Relaxed point defects in SiSeSc2 (I41/amd)

Each is one defect in a periodic cell, named by the atoms that it adds and removes. Nearby atoms may have rearranged, and its site needn't be the most stable one. Unless it was free, the lattice is the bulk crystal's, which may come from another functional.

One Sc vacancy (Sc23Se12Si12), relaxed in r2SCAN:
47
Lattice="2.7331 -8.1992 -5.4969 2.7331 8.1992 -5.4969 8.1992 -2.7331 5.4969" pbc="T T T"
Si 5.47 0.001 -10.808
Si 5.465 -2.667 -8.295
Si 5.467 2.666 -8.295
Sc 5.462 -2.693 -5.554
Sc 5.469 2.694 -5.556
Se 5.471 -5.452 -5.519
Sc 8.198 -5.462 -5.452
Si 8.188 -2.73 -5.506
Sc 10.912 -2.73 -5.51
Sc 2.754 0.001 -5.478
Se 5.462 0 -5.478
Sc 8.17 0.001 -5.478
Se 10.923 0.003 -5.496
Si 2.737 2.726 -5.5
Sc 2.73 -5.458 -5.448
Sc 2.738 5.46 -5.446
Sc 8.181 -8.198 -2.794
Si 8.199 -5.464 -2.75
Sc 2.735 -2.74 -2.807
Sc 8.216 -2.732 -2.794
Si 8.197 0.008 -2.753
Sc 2.732 2.74 -2.807
Se 5.461 2.746 -2.752
Sc 8.2 2.732 -2.8
Se 5.481 -8.202 -2.749
Sc 5.468 -5.504 -2.711
Sc 10.928 -5.429 -2.709
Se 5.463 -2.744 -2.746
Se 10.912 -2.731 -2.739
Si 2.723 -0.001 -2.741
Sc 5.471 -0.001 -2.72
Sc 10.927 -0.037 -2.708
Sc 5.469 5.503 -2.708
Si 8.211 5.458 -2.729
Sc 8.204 0 -0.054
Si 5.466 -5.469 -0.006
Sc 8.197 -5.465 -0.049
Si 10.93 -5.458 -0.004
Se 2.744 -2.748 -0.019
Se 8.203 -2.733 0.038
Sc 2.759 0 -0.017
Si 5.477 0 -0.008
Se 8.196 2.732 -0.004
Sc 5.476 -2.738 0.056
Se 8.205 -5.466 2.755
Se 8.203 -0.001 2.753
Sc 8.195 -2.733 2.856
